Relaxed structures from a DFT study of EtOH adsorbed on bare β-Si3N4(0001)

They can include metastable forms and reference structures, such as a clean host or a free molecule. Learned potentials proposed many of the starting structures, and made any amorphous part.

A slab (C2H24N60OSi45), relaxed in r2SCAN+rVV10 with the first 60 atoms held:
132
Lattice="13.1581 0 0 -6.5791 11.3953 0 0 0 28" pbc="T T F"
H 10.907 0.976 5
H 6.859 1.361 5
H 1.971 1.461 5
H 4.328 4.775 5
H 0.28 5.159 5
H 8.55 5.26 5
H -2.251 8.573 5
H 6.859 8.957 5
H 1.971 9.058 5
H 4.546 1.866 5.36
H -0.657 2.727 5.36
H 9.268 3.005 5.359
H -2.033 5.664 5.36
H 5.922 6.525 5.36
H 2.689 6.803 5.359
H 4.546 9.463 5.36
H -0.657 10.323 5.36
H -3.89 10.602 5.359
N 8.772 0 6.197
Si 10.487 0.212 6.197
Si 7.731 1.379 6.197
Si 1.52 2.207 6.197
N -0.203 2.392 6.197
N 4.609 2.426 6.197
N 8.752 2.779 6.197
N 2.193 3.798 6.197
Si 3.908 4.011 6.197
Si 1.152 5.177 6.197
Si 8.099 6.006 6.197
N -1.97 6.225 6.197
N 6.376 6.191 6.197
N 2.173 6.577 6.197
N -4.386 7.597 6.197
Si -2.672 7.809 6.197
Si 7.731 8.975 6.197
Si 1.52 9.804 6.197
N -0.203 9.989 6.197
N 4.609 10.023 6.197
N -4.406 10.375 6.197
N 4.386 0 7.649
N 10.985 1.02 7.649
N 1.97 1.372 7.649
N 6.782 1.406 7.649
Si 5.059 1.591 7.649
Si -1.152 2.42 7.649
Si 9.251 3.586 7.649
N -2.193 3.799 7.649
N 4.406 4.818 7.649
N 0.203 5.205 7.649
N 8.549 5.171 7.649
Si -1.52 5.389 7.649
Si 5.427 6.218 7.649
Si 2.672 7.384 7.649
N 4.386 7.597 7.649
N -2.173 8.617 7.649
N 1.97 8.969 7.649
N 6.782 9.003 7.649
Si 5.059 9.188 7.649
Si -1.152 10.017 7.649
Si -3.908 11.183 7.649
N 8.769 0.001 9.111
Si 10.495 0.187 9.07
Si 7.744 1.402 9.073
Si 1.485 2.208 9.075
N -0.244 2.355 9.119
N 4.652 2.417 9.108
N 8.736 2.826 9.118
N 2.182 3.792 9.113
Si 3.908 3.984 9.07
Si 1.164 5.213 9.12
Si 8.057 6.001 9.073
N -1.949 6.215 9.114
N 6.344 6.156 9.116
N 2.161 6.619 9.105
N 8.766 7.596 9.134
Si -2.67 7.784 9.055
Si 7.742 9.009 9.074
Si 1.496 9.799 9.075
N -0.231 9.951 9.112
N 4.651 10.02 9.108
N -4.413 10.414 9.116
N 10.875 1.033 10.546
N 6.816 1.319 10.546
N 2.013 1.431 10.547
N 4.313 4.826 10.53
N -2.247 8.624 10.523
N 6.798 8.936 10.538
N 2.036 9.034 10.537
N 4.392 0.003 10.594
Si 5.079 1.597 10.639
Si -1.169 2.385 10.649
Si 9.237 3.604 10.644
N 10.96 3.8 10.639
N 0.237 5.165 10.581
N 8.59 5.241 10.56
Si -1.454 5.343 10.56
Si 5.37 6.2 10.627
N 4.379 7.599 10.571
Si 5.057 9.169 10.626
Si -1.156 10.02 10.63
Si -3.901 11.218 10.632
Si 2.658 7.37 10.652
Si 7.953 1.448 11.794
Si 1.336 2.388 11.789
Si 3.822 3.779 11.776
Si 7.852 6.144 11.787
Si -2.823 7.688 11.769
Si 7.89 9.085 11.808
Si 1.337 9.912 11.8
Si 3.865 11.358 11.79
N -0.247 2.296 12.04
N 4.654 2.428 12.025
N 8.75 2.816 12.049
N 6.283 6.184 12.049
N -2.01 6.274 11.957
N 2.15 6.628 12.025
N -0.249 9.944 12.04
N 4.662 9.994 12.039
N -4.345 10.372 12.032
Si 1.179 5.32 12.093
N 2.182 3.802 12.242
N 8.706 7.6 12.283
N 2.187 11.374 12.261
H -1.93 5.748 12.821
O 0.097 5.216 13.31
H -1.772 3.567 14.152
H 0.704 3.55 14.386
C 0.135 4.473 14.524
C -1.283 4.15 14.936
H -1.852 5.065 15.119
H 0.643 5.074 15.286
H -1.292 3.565 15.857

A slab (C2H24N60OSi45), relaxed in r2SCAN+rVV10 with the first 60 atoms held:
132
Lattice="13.1581 0 0 -6.5791 11.3953 0 0 0 28" pbc="T T F"
H 10.907 0.976 5
H 6.859 1.361 5
H 1.971 1.461 5
H 4.328 4.775 5
H 0.28 5.159 5
H 8.55 5.26 5
H -2.251 8.573 5
H 6.859 8.957 5
H 1.971 9.058 5
H 4.546 1.866 5.36
H -0.657 2.727 5.36
H 9.268 3.005 5.359
H -2.033 5.664 5.36
H 5.922 6.525 5.36
H 2.689 6.803 5.359
H 4.546 9.463 5.36
H -0.657 10.323 5.36
H -3.89 10.602 5.359
N 8.772 0 6.197
Si 10.487 0.212 6.197
Si 7.731 1.379 6.197
Si 1.52 2.207 6.197
N -0.203 2.392 6.197
N 4.609 2.426 6.197
N 8.752 2.779 6.197
N 2.193 3.798 6.197
Si 3.908 4.011 6.197
Si 1.152 5.177 6.197
Si 8.099 6.006 6.197
N -1.97 6.225 6.197
N 6.376 6.191 6.197
N 2.173 6.577 6.197
N -4.386 7.597 6.197
Si -2.672 7.809 6.197
Si 7.731 8.975 6.197
Si 1.52 9.804 6.197
N -0.203 9.989 6.197
N 4.609 10.023 6.197
N -4.406 10.375 6.197
N 4.386 0 7.649
N 10.985 1.02 7.649
N 1.97 1.372 7.649
N 6.782 1.406 7.649
Si 5.059 1.591 7.649
Si -1.152 2.42 7.649
Si 9.251 3.586 7.649
N -2.193 3.799 7.649
N 4.406 4.818 7.649
N 0.203 5.205 7.649
N 8.549 5.171 7.649
Si -1.52 5.389 7.649
Si 5.427 6.218 7.649
Si 2.672 7.384 7.649
N 4.386 7.597 7.649
N -2.173 8.617 7.649
N 1.97 8.969 7.649
N 6.782 9.003 7.649
Si 5.059 9.188 7.649
Si -1.152 10.017 7.649
Si -3.908 11.183 7.649
Si 10.503 0.195 9.075
Si 7.748 1.399 9.069
Si 1.482 2.201 9.12
N -0.234 2.361 9.105
N 4.661 2.41 9.119
N 8.734 2.817 9.108
N 2.204 3.792 9.113
Si 3.924 3.981 9.076
Si 1.175 5.191 9.069
Si 8.064 5.999 9.074
N -1.925 6.214 9.116
N 6.346 6.165 9.116
N 2.16 6.618 9.108
N -4.382 7.593 9.134
Si -2.647 7.776 9.073
Si 7.752 8.99 9.055
Si 1.492 9.804 9.073
N -0.236 9.951 9.118
N 4.656 10.018 9.112
N -4.408 10.399 9.114
N 2.194 11.392 9.111
N 10.895 1.045 10.537
N 6.826 1.305 10.546
N 4.333 4.826 10.547
N 0.242 5.121 10.53
N 8.599 5.218 10.538
N 6.813 8.935 10.523
N 2.029 9.042 10.546
N 1.987 1.422 10.581
Si 5.097 1.593 10.65
Si 9.268 3.593 10.625
N 10.967 3.791 10.571
Si -1.476 5.349 10.627
Si 5.393 6.206 10.632
Si 2.656 7.399 10.639
N 4.38 7.6 10.594
N -2.255 8.617 10.561
Si 5.058 9.183 10.63
Si -1.161 9.996 10.644
Si -3.901 11.262 10.561
N -2.193 11.39 10.639
Si -1.133 2.416 10.652
Si 10.485 0.001 11.8
Si 7.968 1.467 11.79
Si 3.843 3.761 11.789
Si 1.395 5.219 11.776
Si 7.924 6.089 11.808
Si -2.669 7.527 11.787
Si 7.911 8.905 11.769
Si 1.349 9.962 11.794
N -0.236 2.348 12.025
N 4.713 2.436 12.04
N 8.751 2.839 12.039
N -1.918 6.147 12.049
N 6.348 6.246 12.032
N 2.149 6.616 12.025
N -0.235 9.969 12.049
N 4.67 10.006 12.04
N -4.43 10.316 11.957
Si 1.382 2.16 12.094
N 2.195 3.788 12.242
N 8.793 0.005 12.261
N 8.803 7.538 12.283
H -4.012 10.647 12.822
O 2.012 1.274 13.311
H 4.363 0.462 14.174
H 3.16 2.627 14.384
C 2.633 1.68 14.526
C 3.608 0.606 14.95
H -3.491 11.056 15.134
H 1.857 1.834 15.282
H 4.114 0.889 15.875

A slab (C2H24N60OSi45), relaxed in r2SCAN+rVV10 with the first 60 atoms held:
132
Lattice="13.1581 0 0 -6.5791 11.3953 0 0 0 28" pbc="T T F"
H 10.907 0.976 5
H 6.859 1.361 5
H 1.971 1.461 5
H 4.328 4.775 5
H 0.28 5.159 5
H 8.55 5.26 5
H -2.251 8.573 5
H 6.859 8.957 5
H 1.971 9.058 5
H 4.546 1.866 5.36
H -0.657 2.727 5.36
H 9.268 3.005 5.359
H -2.033 5.664 5.36
H 5.922 6.525 5.36
H 2.689 6.803 5.359
H 4.546 9.463 5.36
H -0.657 10.323 5.36
H -3.89 10.602 5.359
N 8.772 0 6.197
Si 10.487 0.212 6.197
Si 7.731 1.379 6.197
Si 1.52 2.207 6.197
N -0.203 2.392 6.197
N 4.609 2.426 6.197
N 8.752 2.779 6.197
N 2.193 3.798 6.197
Si 3.908 4.011 6.197
Si 1.152 5.177 6.197
Si 8.099 6.006 6.197
N -1.97 6.225 6.197
N 6.376 6.191 6.197
N 2.173 6.577 6.197
N -4.386 7.597 6.197
Si -2.672 7.809 6.197
Si 7.731 8.975 6.197
Si 1.52 9.804 6.197
N -0.203 9.989 6.197
N 4.609 10.023 6.197
N -4.406 10.375 6.197
N 4.386 0 7.649
N 10.985 1.02 7.649
N 1.97 1.372 7.649
N 6.782 1.406 7.649
Si 5.059 1.591 7.649
Si -1.152 2.42 7.649
Si 9.251 3.586 7.649
N -2.193 3.799 7.649
N 4.406 4.818 7.649
N 0.203 5.205 7.649
N 8.549 5.171 7.649
Si -1.52 5.389 7.649
Si 5.427 6.218 7.649
Si 2.672 7.384 7.649
N 4.386 7.597 7.649
N -2.173 8.617 7.649
N 1.97 8.969 7.649
N 6.782 9.003 7.649
Si 5.059 9.188 7.649
Si -1.152 10.017 7.649
Si -3.908 11.183 7.649
N 8.774 0.005 9.119
Si 10.499 0.178 9.066
Si 7.746 1.407 9.072
Si 1.496 2.22 9.06
N -0.233 2.354 9.116
N 4.641 2.418 9.109
N 8.741 2.822 9.117
N 2.18 3.801 9.127
Si 3.912 3.993 9.071
Si 1.147 5.223 9.13
Si 8.064 6.005 9.073
N -1.937 6.21 9.108
N 6.349 6.168 9.107
N 2.16 6.621 9.113
N 8.772 7.595 9.124
Si -2.657 7.779 9.072
Si 7.746 9 9.072
Si 1.49 9.802 9.074
N -0.235 9.962 9.114
N 4.655 10.018 9.11
N -4.423 10.42 9.114
N 6.812 1.326 10.542
N 1.969 1.424 10.54
N 4.338 4.843 10.523
N -2.272 8.646 10.537
N 6.81 8.938 10.539
N 2.037 9.041 10.533
N 4.377 0.013 10.597
N 10.919 1.015 10.553
Si 5.079 1.592 10.634
Si -1.21 2.411 10.567
Si 9.23 3.614 10.646
N 10.958 3.792 10.62
N 0.226 5.154 10.6
N 8.571 5.229 10.552
Si -1.495 5.39 10.636
Si 5.404 6.218 10.626
N 4.389 7.604 10.574
Si 5.077 9.17 10.629
Si -1.179 10.013 10.634
Si -3.913 11.203 10.636
Si 2.669 7.387 10.651
Si 7.949 1.442 11.793
Si 1.469 2.441 11.769
Si 3.886 3.814 11.781
Si 7.896 6.171 11.796
Si -2.761 7.603 11.78
Si -5.236 9.089 11.802
Si 1.326 9.909 11.795
Si 3.851 11.339 11.785
N -0.185 2.399 12.001
N 4.644 2.42 12.025
N 8.774 2.792 12.043
N -2.085 6.18 11.994
N 6.316 6.182 12.042
N 2.148 6.676 12.042
N -0.255 9.967 12.038
N 4.664 9.989 12.044
N -4.416 10.442 12.047
Si 1.175 5.372 12.077
N 2.24 3.852 12.236
N 8.728 7.628 12.268
N 2.182 11.368 12.256
H -0.51 3.083 12.689
O 0.183 5.103 13.343
H -0.173 7.666 14.132
C 0.447 5.669 14.636
H 1.511 5.918 14.721
H -1.459 6.649 14.802
C -0.4 6.898 14.873
H 0.222 4.892 15.371
H -0.198 7.303 15.867

A slab (C2H24N60OSi45), relaxed in r2SCAN+rVV10 with the first 60 atoms held:
132
Lattice="13.1581 0 0 -6.5791 11.3953 0 0 0 28" pbc="T T F"
H 10.907 0.976 5
H 6.859 1.361 5
H 1.971 1.461 5
H 4.328 4.775 5
H 0.28 5.159 5
H 8.55 5.26 5
H -2.251 8.573 5
H 6.859 8.957 5
H 1.971 9.058 5
H 4.546 1.866 5.36
H -0.657 2.727 5.36
H 9.268 3.005 5.359
H -2.033 5.664 5.36
H 5.922 6.525 5.36
H 2.689 6.803 5.359
H 4.546 9.463 5.36
H -0.657 10.323 5.36
H -3.89 10.602 5.359
N 8.772 0 6.197
Si 10.487 0.212 6.197
Si 7.731 1.379 6.197
Si 1.52 2.207 6.197
N -0.203 2.392 6.197
N 4.609 2.426 6.197
N 8.752 2.779 6.197
N 2.193 3.798 6.197
Si 3.908 4.011 6.197
Si 1.152 5.177 6.197
Si 8.099 6.006 6.197
N -1.97 6.225 6.197
N 6.376 6.191 6.197
N 2.173 6.577 6.197
N -4.386 7.597 6.197
Si -2.672 7.809 6.197
Si 7.731 8.975 6.197
Si 1.52 9.804 6.197
N -0.203 9.989 6.197
N 4.609 10.023 6.197
N -4.406 10.375 6.197
N 4.386 0 7.649
N 10.985 1.02 7.649
N 1.97 1.372 7.649
N 6.782 1.406 7.649
Si 5.059 1.591 7.649
Si -1.152 2.42 7.649
Si 9.251 3.586 7.649
N -2.193 3.799 7.649
N 4.406 4.818 7.649
N 0.203 5.205 7.649
N 8.549 5.171 7.649
Si -1.52 5.389 7.649
Si 5.427 6.218 7.649
Si 2.672 7.384 7.649
N 4.386 7.597 7.649
N -2.173 8.617 7.649
N 1.97 8.969 7.649
N 6.782 9.003 7.649
Si 5.059 9.188 7.649
Si -1.152 10.017 7.649
Si -3.908 11.183 7.649
N 8.775 0.001 9.123
Si 10.505 0.183 9.073
Si 7.75 1.407 9.07
Si 1.487 2.206 9.073
N -0.237 2.36 9.118
N 4.648 2.413 9.114
N 8.748 2.815 9.109
N 2.187 3.797 9.118
Si 3.923 3.985 9.074
Si 1.175 5.205 9.066
Si 8.061 5.981 9.128
N -1.921 6.218 9.117
N 6.344 6.157 9.112
N 2.155 6.619 9.11
N 8.777 7.586 9.123
Si -2.67 7.782 9.06
Si 7.745 8.988 9.071
Si 1.491 9.805 9.072
N -0.233 9.952 9.114
N 4.643 10.012 9.109
N -4.416 10.408 9.109
N 6.807 1.305 10.535
N 2.024 1.437 10.544
N 4.308 4.839 10.533
N -2.215 8.589 10.54
N 6.797 8.929 10.524
N 2.016 9.027 10.539
N 10.92 1.012 10.553
Si 5.077 1.569 10.633
Si -1.167 2.39 10.647
Si 9.233 3.616 10.636
N -2.187 3.795 10.624
N 0.241 5.147 10.553
N 8.582 5.223 10.596
Si -1.482 5.343 10.568
Si 2.68 7.408 10.63
N 4.381 7.593 10.577
Si 5.073 9.165 10.627
Si -1.165 10.002 10.636
Si -3.917 11.198 10.634
N -2.199 11.381 10.596
Si 5.428 6.21 10.651
Si 7.954 1.407 11.777
Si 1.356 2.364 11.793
Si 3.917 3.791 11.797
Si 1.413 5.261 11.785
Si -2.84 7.647 11.771
Si 7.917 9.049 11.78
Si 1.328 9.915 11.801
Si 3.868 11.348 11.795
N -0.226 2.403 12.044
N 4.658 2.392 12.039
N 8.828 2.718 11.998
N 6.304 6.101 12.042
N -1.977 6.238 12.004
N 2.174 6.641 12.043
N -0.253 9.951 12.047
N 4.647 9.973 12.042
N -4.412 10.402 12.024
Si 7.922 5.933 12.086
N 8.709 7.604 12.231
N 2.224 3.802 12.256
N 2.19 11.347 12.266
H -2.404 5.617 12.696
O 8.669 5.249 13.365
H 7.34 3.766 13.933
C 8.017 4.492 14.392
H 9.662 3.138 14.587
H 7.418 5.176 15.001
C 9.071 3.8 15.22
H 9.736 4.53 15.686
H 8.604 3.211 16.012

A slab (C2H24N60OSi45), relaxed in r2SCAN+rVV10 with the first 60 atoms held:
132
Lattice="13.1581 0 0 -6.5791 11.3953 0 0 0 28" pbc="T T F"
H 10.907 0.976 5
H 6.859 1.361 5
H 1.971 1.461 5
H 4.328 4.775 5
H 0.28 5.159 5
H 8.55 5.26 5
H -2.251 8.573 5
H 6.859 8.957 5
H 1.971 9.058 5
H 4.546 1.866 5.36
H -0.657 2.727 5.36
H 9.268 3.005 5.359
H -2.033 5.664 5.36
H 5.922 6.525 5.36
H 2.689 6.803 5.359
H 4.546 9.463 5.36
H -0.657 10.323 5.36
H -3.89 10.602 5.359
N 8.772 0 6.197
Si 10.487 0.212 6.197
Si 7.731 1.379 6.197
Si 1.52 2.207 6.197
N -0.203 2.392 6.197
N 4.609 2.426 6.197
N 8.752 2.779 6.197
N 2.193 3.798 6.197
Si 3.908 4.011 6.197
Si 1.152 5.177 6.197
Si 8.099 6.006 6.197
N -1.97 6.225 6.197
N 6.376 6.191 6.197
N 2.173 6.577 6.197
N -4.386 7.597 6.197
Si -2.672 7.809 6.197
Si 7.731 8.975 6.197
Si 1.52 9.804 6.197
N -0.203 9.989 6.197
N 4.609 10.023 6.197
N -4.406 10.375 6.197
N 4.386 0 7.649
N 10.985 1.02 7.649
N 1.97 1.372 7.649
N 6.782 1.406 7.649
Si 5.059 1.591 7.649
Si -1.152 2.42 7.649
Si 9.251 3.586 7.649
N -2.193 3.799 7.649
N 4.406 4.818 7.649
N 0.203 5.205 7.649
N 8.549 5.171 7.649
Si -1.52 5.389 7.649
Si 5.427 6.218 7.649
Si 2.672 7.384 7.649
N 4.386 7.597 7.649
N -2.173 8.617 7.649
N 1.97 8.969 7.649
N 6.782 9.003 7.649
Si 5.059 9.188 7.649
Si -1.152 10.017 7.649
Si -3.908 11.183 7.649
Si 10.502 0.195 9.074
Si 7.748 1.399 9.069
Si 1.484 2.202 9.119
N -0.233 2.36 9.106
N 4.661 2.41 9.118
N 8.732 2.817 9.108
N 2.204 3.792 9.112
Si 3.926 3.982 9.079
Si 1.175 5.192 9.069
Si 8.062 5.999 9.074
N -1.926 6.214 9.115
N 6.344 6.165 9.117
N 2.161 6.619 9.109
N -4.383 7.593 9.134
Si -2.648 7.775 9.072
Si 7.751 8.99 9.056
Si 1.493 9.804 9.073
N -0.235 9.949 9.117
N 4.657 10.018 9.113
N -4.409 10.399 9.113
N 2.194 11.392 9.109
N 10.892 1.046 10.535
N 6.826 1.303 10.545
N 0.241 5.122 10.528
N 8.597 5.219 10.539
N 6.816 8.94 10.527
N 2.033 9.044 10.545
N 1.991 1.421 10.584
Si 5.098 1.593 10.649
Si -1.139 2.419 10.65
Si 9.264 3.594 10.625
N 10.963 3.794 10.567
N 4.332 4.824 10.554
Si -1.476 5.35 10.625
Si 5.391 6.205 10.635
Si 2.657 7.4 10.639
N 4.382 7.602 10.597
N -2.255 8.617 10.559
Si 5.061 9.184 10.633
Si -1.16 9.995 10.642
Si -3.896 11.259 10.557
N -2.19 11.389 10.63
Si 10.479 0.001 11.796
Si 7.964 1.467 11.792
Si 3.839 3.755 11.798
Si 1.395 5.221 11.773
Si 7.924 6.092 11.809
Si -2.667 7.526 11.786
Si 7.917 8.908 11.772
Si 1.346 9.96 11.794
N -0.249 2.358 12.027
N 4.713 2.432 12.037
N 8.752 2.837 12.039
N -1.918 6.146 12.049
N 6.349 6.251 12.034
N 2.144 6.62 12.025
N -0.236 9.962 12.047
N 4.676 10.014 12.042
N -4.42 10.318 11.957
Si 1.37 2.158 12.079
N 2.188 3.787 12.235
N 8.79 0.004 12.261
N -4.353 7.54 12.284
H -3.989 10.646 12.816
O 1.972 1.292 13.332
H 6.62 11.069 14.258
C 1.34 1.354 14.616
H 0.533 2.093 14.602
H -4.995 10.645 15.041
C -5.793 11.392 14.989
H 2.095 1.681 15.336
H 0.309 0.036 15.971

A slab (C2H24N60OSi45), relaxed in r2SCAN+rVV10 with the first 60 atoms held:
132
Lattice="13.1581 0 0 -6.5791 11.3953 0 0 0 28" pbc="T T F"
H 10.907 0.976 5
H 6.859 1.361 5
H 1.971 1.461 5
H 4.328 4.775 5
H 0.28 5.159 5
H 8.55 5.26 5
H -2.251 8.573 5
H 6.859 8.957 5
H 1.971 9.058 5
H 4.546 1.866 5.36
H -0.657 2.727 5.36
H 9.268 3.005 5.359
H -2.033 5.664 5.36
H 5.922 6.525 5.36
H 2.689 6.803 5.359
H 4.546 9.463 5.36
H -0.657 10.323 5.36
H -3.89 10.602 5.359
N 8.772 0 6.197
Si 10.487 0.212 6.197
Si 7.731 1.379 6.197
Si 1.52 2.207 6.197
N -0.203 2.392 6.197
N 4.609 2.426 6.197
N 8.752 2.779 6.197
N 2.193 3.798 6.197
Si 3.908 4.011 6.197
Si 1.152 5.177 6.197
Si 8.099 6.006 6.197
N -1.97 6.225 6.197
N 6.376 6.191 6.197
N 2.173 6.577 6.197
N -4.386 7.597 6.197
Si -2.672 7.809 6.197
Si 7.731 8.975 6.197
Si 1.52 9.804 6.197
N -0.203 9.989 6.197
N 4.609 10.023 6.197
N -4.406 10.375 6.197
N 4.386 0 7.649
N 10.985 1.02 7.649
N 1.97 1.372 7.649
N 6.782 1.406 7.649
Si 5.059 1.591 7.649
Si -1.152 2.42 7.649
Si 9.251 3.586 7.649
N -2.193 3.799 7.649
N 4.406 4.818 7.649
N 0.203 5.205 7.649
N 8.549 5.171 7.649
Si -1.52 5.389 7.649
Si 5.427 6.218 7.649
Si 2.672 7.384 7.649
N 4.386 7.597 7.649
N -2.173 8.617 7.649
N 1.97 8.969 7.649
N 6.782 9.003 7.649
Si 5.059 9.188 7.649
Si -1.152 10.017 7.649
Si -3.908 11.183 7.649
N 8.774 0.006 9.133
Si 10.511 0.186 9.074
Si 7.748 1.416 9.073
Si 1.493 2.213 9.07
N -0.227 2.356 9.109
N 4.659 2.418 9.118
N 8.738 2.823 9.116
N 2.195 3.801 9.11
Si 3.921 3.987 9.073
Si 1.158 5.2 9.075
Si 8.075 6.019 9.069
N -1.928 6.214 9.105
N 6.346 6.158 9.108
N 2.154 6.62 9.112
N -4.386 7.609 9.113
Si -2.648 7.78 9.119
Si 7.748 9.005 9.076
Si 1.497 9.816 9.055
N -0.222 9.976 9.114
N 4.646 10.01 9.116
N -4.418 10.429 9.119
N 10.918 1.039 10.539
N 2.036 1.462 10.546
N 4.311 4.835 10.545
N 0.226 5.114 10.537
N 8.601 5.246 10.53
N 6.812 8.935 10.548
N 2.012 9.031 10.524
N 4.389 0.004 10.635
N 6.822 1.332 10.559
Si 5.081 1.594 10.644
Si -1.167 2.43 10.626
Si 9.262 3.643 10.627
N -2.189 3.802 10.571
Si 5.421 6.199 10.639
Si 2.675 7.387 10.63
N 4.385 7.591 10.595
N -2.225 8.609 10.581
Si 5.087 9.165 10.633
Si -1.224 9.986 10.559
Si -1.526 5.406 10.651
Si -3.93 11.215 10.651
Si 10.499 0.017 11.807
Si 7.972 1.521 11.786
Si 1.325 2.368 11.791
Si 3.857 3.784 11.794
Si 1.337 5.281 11.799
Si 7.94 6.197 11.774
Si -5.178 9.045 11.791
Si 1.484 9.993 11.771
N -0.255 2.362 12.04
N 4.646 2.412 12.047
N 8.792 2.86 12.049
N -1.918 6.215 12.024
N 6.354 6.15 12.025
N 2.154 6.639 12.04
N -0.147 9.989 11.961
N 4.575 9.971 12.033
N -4.47 10.463 12.04
Si -2.559 7.714 12.087
N -4.377 7.603 12.242
N 8.804 0.053 12.282
N 2.179 3.814 12.261
H -0.657 10.136 12.827
O -2.12 8.709 13.314
H -3.802 9.005 14.481
C -2.742 8.76 14.6
H -3.033 6.634 14.849
H -2.277 9.595 15.13
C -2.561 7.47 15.368
H -1.502 7.234 15.482
H -3.01 7.558 16.36

A slab (C2H24N60OSi45), relaxed in r2SCAN+rVV10 with the first 60 atoms held:
132
Lattice="13.1581 0 0 -6.5791 11.3953 0 0 0 28" pbc="T T F"
H 10.907 0.976 5
H 6.859 1.361 5
H 1.971 1.461 5
H 4.328 4.775 5
H 0.28 5.159 5
H 8.55 5.26 5
H -2.251 8.573 5
H 6.859 8.957 5
H 1.971 9.058 5
H 4.546 1.866 5.36
H -0.657 2.727 5.36
H 9.268 3.005 5.359
H -2.033 5.664 5.36
H 5.922 6.525 5.36
H 2.689 6.803 5.359
H 4.546 9.463 5.36
H -0.657 10.323 5.36
H -3.89 10.602 5.359
N 8.772 0 6.197
Si 10.487 0.212 6.197
Si 7.731 1.379 6.197
Si 1.52 2.207 6.197
N -0.203 2.392 6.197
N 4.609 2.426 6.197
N 8.752 2.779 6.197
N 2.193 3.798 6.197
Si 3.908 4.011 6.197
Si 1.152 5.177 6.197
Si 8.099 6.006 6.197
N -1.97 6.225 6.197
N 6.376 6.191 6.197
N 2.173 6.577 6.197
N -4.386 7.597 6.197
Si -2.672 7.809 6.197
Si 7.731 8.975 6.197
Si 1.52 9.804 6.197
N -0.203 9.989 6.197
N 4.609 10.023 6.197
N -4.406 10.375 6.197
N 4.386 0 7.649
N 10.985 1.02 7.649
N 1.97 1.372 7.649
N 6.782 1.406 7.649
Si 5.059 1.591 7.649
Si -1.152 2.42 7.649
Si 9.251 3.586 7.649
N -2.193 3.799 7.649
N 4.406 4.818 7.649
N 0.203 5.205 7.649
N 8.549 5.171 7.649
Si -1.52 5.389 7.649
Si 5.427 6.218 7.649
Si 2.672 7.384 7.649
N 4.386 7.597 7.649
N -2.173 8.617 7.649
N 1.97 8.969 7.649
N 6.782 9.003 7.649
Si 5.059 9.188 7.649
Si -1.152 10.017 7.649
Si -3.908 11.183 7.649
N 8.771 0.001 9.119
Si 10.499 0.186 9.07
Si 7.746 1.408 9.073
Si 1.49 2.206 9.074
N -0.234 2.356 9.115
N 4.655 2.418 9.114
N 8.739 2.822 9.115
N 2.194 3.798 9.117
Si 3.924 3.983 9.073
Si 1.169 5.203 9.072
Si 8.066 6.007 9.074
N -1.926 6.215 9.113
N 6.343 6.155 9.114
N 2.156 6.622 9.115
N 8.767 7.596 9.115
Si -2.662 7.782 9.068
Si 7.742 9.006 9.089
Si 1.486 9.805 9.071
N -0.234 9.958 9.113
N 4.649 10.015 9.111
N -4.422 10.419 9.115
N 10.894 1.033 10.543
N 6.814 1.331 10.545
N 2.027 1.441 10.544
N 4.322 4.828 10.549
N 0.24 5.12 10.545
N 8.596 5.237 10.548
N -2.255 8.628 10.535
N 2.013 9.039 10.547
N 4.384 -0.001 10.59
Si 5.078 1.575 10.635
Si -1.174 2.405 10.637
Si 9.251 3.615 10.637
N -2.191 3.799 10.594
Si -1.493 5.379 10.636
Si 5.405 6.208 10.634
Si 2.666 7.413 10.637
N 4.38 7.598 10.59
N 6.808 8.938 10.563
Si 5.077 9.177 10.627
Si -1.179 10.003 10.633
Si -3.911 11.196 10.644
Si 7.947 1.475 11.794
Si 1.332 2.352 11.789
Si 3.872 3.768 11.793
Si 1.379 5.264 11.791
Si 7.919 6.163 11.799
Si -2.71 7.568 11.772
Si 1.318 9.957 11.791
Si 3.848 11.374 11.782
Si 7.893 9.077 11.878
N -0.249 2.364 12.043
N 4.648 2.392 12.043
N 8.765 2.826 12.043
N -1.919 6.202 12.038
N 6.335 6.194 12.035
N 2.181 6.625 12.043
N -0.26 9.972 12.044
N 4.608 9.989 12.029
N -4.421 10.434 12.043
N -4.372 7.601 12.226
N 8.756 0.005 12.262
N 2.192 3.795 12.26
H 6.62 8.393 13.169
H 6.713 10.125 13.832
C 6.672 9.064 14.074
H 5.667 8.845 14.442
H -4.411 8.892 14.631
C 7.758 8.624 15.023
O 7.633 7.22 15.197
H 8.352 6.917 15.758
H 7.625 9.158 15.973
